Relaxed structures: Fm-3m MgO(100) on Pmna PdP2O6(010)

6 cells of MgO(100) on 1 of PdP2O6(010), with [001] along [001]; the film is strained by −0.1% and −0.9% in the plane and +0.5% along its normal. The learned potential PET-MAD placed the film on the substrate, for up to three pairs of terminations. DFT then relaxed up to 6 Å on each side of the interface, with the rest of the substrate held and the rest of the film rigid, and the same atoms of each slab alone.

The interface (54 Mg, 114 O, 20 P and 10 Pd atoms), relaxed in r2SCAN+rVV10:
198
Lattice="4.148 0 0 0 12.543 0 0 0 57.6" pbc="T T F"
O 3.577 1.114 7.237
O 2.644 5.205 7.31
O 1.051 3.144 7.372
P 0.037 2.129 8.087
P 2.053 4.141 8.118
O 3.125 3.135 8.753
O 0.863 1.599 9.294
O 1.225 4.637 9.339
Pd 0.08 0.106 10.246
Pd 2.007 6.159 10.24
O 2.776 7.687 11.377
O 3.44 11.132 11.385
O 3.34 1.437 11.481
O 2.895 4.84 11.498
O 1.038 3.137 11.813
O 1.035 9.409 11.78
P 4.144 2.166 12.517
P 2.08 4.105 12.521
P 2.069 8.413 12.475
P 0.002 10.401 12.478
O 3.108 9.408 13.171
O 3.111 3.134 13.252
O 0.767 1.421 13.555
O 1.307 4.851 13.555
O 1.307 7.692 13.555
O 0.767 11.122 13.555
Pd 0 0 14.732
Pd 2.074 6.271 14.732
O 3.381 1.421 15.91
O 2.841 4.851 15.91
O 2.841 7.692 15.91
O 3.381 11.122 15.91
O 1.037 3.136 16.257
O 1.037 9.407 16.257
P 0 2.156 16.96
P 2.074 4.116 16.96
P 2.074 8.427 16.96
P 0 10.387 16.96
O 3.111 3.136 17.664
O 3.111 9.407 17.664
O 0.767 1.421 18.011
O 1.307 4.851 18.011
O 1.307 7.692 18.011
O 0.767 11.122 18.011
Pd 0 0 19.188
Pd 2.074 6.271 19.188
O 3.381 1.421 20.366
O 2.841 4.851 20.366
O 2.841 7.692 20.366
O 3.381 11.122 20.366
O 1.037 3.136 20.713
O 1.037 9.407 20.713
P 0 2.156 21.416
P 2.074 4.116 21.416
P 2.074 8.427 21.416
P 0 10.387 21.416
O 3.111 3.136 22.12
O 3.111 9.407 22.12
O 0.767 1.421 22.467
O 1.307 4.851 22.467
O 1.307 7.692 22.467
O 0.767 11.122 22.467
Pd 0 0 23.644
Pd 2.074 6.271 23.644
O 2.85 7.695 24.799
O 3.36 11.125 24.798
O 3.405 1.402 24.872
O 2.817 4.873 24.876
O 1.03 9.411 25.11
O 1.038 3.136 25.223
P 2.064 8.435 25.838
P 4.142 10.383 25.84
P 0.006 2.148 25.93
P 2.069 4.124 25.933
O 3.112 3.135 26.625
O 3.102 9.409 26.551
O 1.264 7.702 26.872
O 0.789 11.113 26.88
O 0.731 1.44 27.032
O 1.342 4.827 27.036
Pd 2.1 6.351 28.137
Pd 4.087 12.472 28.129
O 2.86 7.806 29.238
O 3.294 11.034 29.229
O 1 9.42 29.659
P 2.033 8.416 30.355
P 4.114 10.426 30.352
O 3.073 9.423 31.101
O 1.345 7.523 31.296
O 0.652 11.321 31.293
Mg 1.015 7.335 33.373
Mg 0.974 11.513 33.372
O 0.986 1.083 33.516
Mg 3.061 1.054 33.55
O 3.068 3.152 33.51
O 1.002 5.221 33.517
Mg 3.069 9.424 33.528
Mg 0.994 3.152 33.553
Mg 3.076 5.251 33.55
O 3.098 7.322 33.559
O 0.995 9.424 33.558
O 3.039 11.525 33.558
Mg 0.99 1.044 35.62
O 3.064 1.07 35.648
O 0.994 3.152 35.648
Mg 3.068 3.152 35.635
O 3.072 5.235 35.648
Mg 0.999 5.26 35.62
Mg 3.077 7.338 35.612
Mg 0.994 9.424 35.61
Mg 3.059 11.509 35.612
O 1.004 7.329 35.656
O 3.068 9.424 35.655
O 0.985 11.519 35.655
Mg 3.066 1.059 37.74
Mg 0.994 3.152 37.739
Mg 3.07 5.245 37.74
Mg 0.997 7.336 37.736
Mg 3.068 9.424 37.739
Mg 0.991 11.512 37.736
O 0.992 1.063 37.751
O 3.068 3.152 37.751
O 0.996 5.241 37.751
O 3.071 7.332 37.754
O 0.994 9.424 37.754
O 3.065 11.516 37.753
Mg 0.994 1.062 39.854
O 3.068 1.062 39.854
O 0.994 3.152 39.854
Mg 3.068 3.152 39.854
Mg 0.994 5.243 39.854
O 3.068 5.243 39.854
O 0.994 7.333 39.854
Mg 3.068 7.333 39.854
Mg 0.994 9.424 39.854
O 3.068 9.424 39.854
O 0.994 11.514 39.854
Mg 3.068 11.514 39.854
O 0.994 1.062 41.957
Mg 3.068 1.062 41.957
Mg 0.994 3.152 41.957
O 3.068 3.152 41.957
O 0.994 5.243 41.957
Mg 3.068 5.243 41.957
Mg 0.994 7.333 41.957
O 3.068 7.333 41.957
O 0.994 9.424 41.957
Mg 3.068 9.424 41.957
Mg 0.994 11.514 41.957
O 3.068 11.514 41.957
Mg 0.994 1.062 44.06
O 3.068 1.062 44.06
O 0.994 3.152 44.06
Mg 3.068 3.152 44.06
Mg 0.994 5.243 44.06
O 3.068 5.243 44.06
O 0.994 7.333 44.06
Mg 3.068 7.333 44.06
Mg 0.994 9.424 44.06
O 3.068 9.424 44.06
O 0.994 11.514 44.06
Mg 3.068 11.514 44.06
O 0.993 1.06 46.148
O 3.067 3.151 46.148
O 0.993 5.242 46.148
O 3.067 7.332 46.148
O 0.993 9.422 46.148
O 3.067 11.513 46.148
Mg 3.067 1.06 46.165
Mg 0.993 3.151 46.165
Mg 3.067 5.241 46.165
Mg 0.993 7.332 46.165
Mg 3.067 9.422 46.165
Mg 0.993 11.513 46.165
O 3.066 1.06 48.246
O 0.992 3.15 48.246
O 3.066 5.24 48.246
O 0.992 7.331 48.246
O 3.066 9.421 48.246
O 0.992 11.512 48.246
Mg 0.993 1.06 48.265
Mg 3.067 3.15 48.265
Mg 0.993 5.241 48.265
Mg 3.067 7.331 48.265
Mg 0.993 9.422 48.265
Mg 3.067 11.512 48.265
O 0.993 1.059 50.373
Mg 3.067 1.058 50.358
Mg 0.993 3.149 50.358
O 3.067 3.149 50.373
O 0.993 5.24 50.373
Mg 3.067 5.239 50.358
Mg 0.993 7.33 50.358
O 3.067 7.33 50.373
O 0.993 9.421 50.373
Mg 3.067 9.42 50.358
Mg 0.993 11.511 50.358
O 3.067 11.511 50.373

The strained slab of Fm-3m MgO(100) alone (54 Mg and 54 O atoms), relaxed in r2SCAN+rVV10:
108
Lattice="4.148 0 0 0 12.543 0 0 0 30.24" pbc="T T F"
O 0.993 1.063 6.673
Mg 3.067 1.063 6.713
Mg 0.993 3.153 6.713
O 3.067 3.153 6.673
O 0.993 5.244 6.673
Mg 3.067 5.244 6.713
Mg 0.993 7.334 6.713
O 3.067 7.334 6.673
O 0.993 9.425 6.673
Mg 3.067 9.425 6.713
Mg 0.993 11.515 6.713
O 3.067 11.515 6.673
Mg 0.993 1.063 8.799
O 3.067 1.063 8.806
O 0.993 3.154 8.806
Mg 3.067 3.154 8.799
Mg 0.993 5.244 8.799
O 3.067 5.244 8.806
O 0.993 7.334 8.806
Mg 3.067 7.334 8.799
Mg 0.993 9.425 8.799
O 3.067 9.425 8.806
O 0.993 11.515 8.806
Mg 3.067 11.515 8.799
O 0.993 1.063 10.91
Mg 3.067 1.063 10.911
Mg 0.993 3.154 10.911
O 3.067 3.154 10.91
O 0.993 5.244 10.91
Mg 3.067 5.244 10.911
Mg 0.993 7.335 10.911
O 3.067 7.335 10.91
O 0.993 9.425 10.91
Mg 3.067 9.425 10.911
Mg 0.993 11.516 10.911
O 3.067 11.516 10.91
Mg 0.993 1.063 13.017
O 3.067 1.063 13.017
O 0.993 3.154 13.017
Mg 3.067 3.154 13.017
Mg 0.993 5.244 13.017
O 3.067 5.244 13.017
O 0.993 7.335 13.017
Mg 3.067 7.335 13.017
Mg 0.993 9.425 13.017
O 3.067 9.425 13.017
O 0.993 11.516 13.017
Mg 3.067 11.516 13.017
O 0.993 1.063 15.12
Mg 3.067 1.063 15.12
Mg 0.993 3.154 15.12
O 3.067 3.154 15.12
O 0.993 5.244 15.12
Mg 3.067 5.244 15.12
Mg 0.993 7.335 15.12
O 3.067 7.335 15.12
O 0.993 9.425 15.12
Mg 3.067 9.425 15.12
Mg 0.993 11.516 15.12
O 3.067 11.516 15.12
Mg 0.993 1.063 17.223
O 3.067 1.063 17.223
O 0.993 3.154 17.223
Mg 3.067 3.154 17.223
Mg 0.993 5.244 17.223
O 3.067 5.244 17.223
O 0.993 7.335 17.223
Mg 3.067 7.335 17.223
Mg 0.993 9.425 17.223
O 3.067 9.425 17.223
O 0.993 11.516 17.223
Mg 3.067 11.516 17.223
O 0.992 1.062 19.311
Mg 3.066 1.062 19.329
Mg 0.992 3.152 19.329
O 3.066 3.152 19.311
O 0.992 5.243 19.311
Mg 3.066 5.243 19.329
Mg 0.992 7.333 19.329
O 3.066 7.333 19.311
O 0.992 9.424 19.311
Mg 3.066 9.424 19.329
Mg 0.992 11.514 19.329
O 3.066 11.514 19.311
Mg 0.992 1.061 21.428
O 3.066 1.061 21.409
O 0.992 3.151 21.409
Mg 3.066 3.152 21.428
Mg 0.992 5.242 21.428
O 3.066 5.242 21.409
O 0.992 7.332 21.409
Mg 3.066 7.333 21.428
Mg 0.992 9.423 21.428
O 3.066 9.423 21.409
O 0.992 11.514 21.409
Mg 3.066 11.514 21.428
O 0.992 1.06 23.536
Mg 3.066 1.06 23.521
Mg 0.992 3.15 23.521
O 3.066 3.151 23.536
O 0.992 5.241 23.536
Mg 3.066 5.241 23.521
Mg 0.992 7.331 23.521
O 3.066 7.332 23.536
O 0.992 9.422 23.536
Mg 3.066 9.422 23.521
Mg 0.992 11.512 23.521
O 3.066 11.513 23.536
